Relaxed crystal structures

CaInAlTe4 (I-4), relaxed in r2SCAN+rVV10:
{"group": "I-4", "cell": {"a": 7.206, "c": 9.536}, "sites": [["Ca", "2a", 0, 0, 0], ["In", "2b", 0, 0, 0.5], ["Al", "2c", 0, 0.5, 0.25], ["Te", "8g", 0.2624, 0.2788, 0.1581]]}
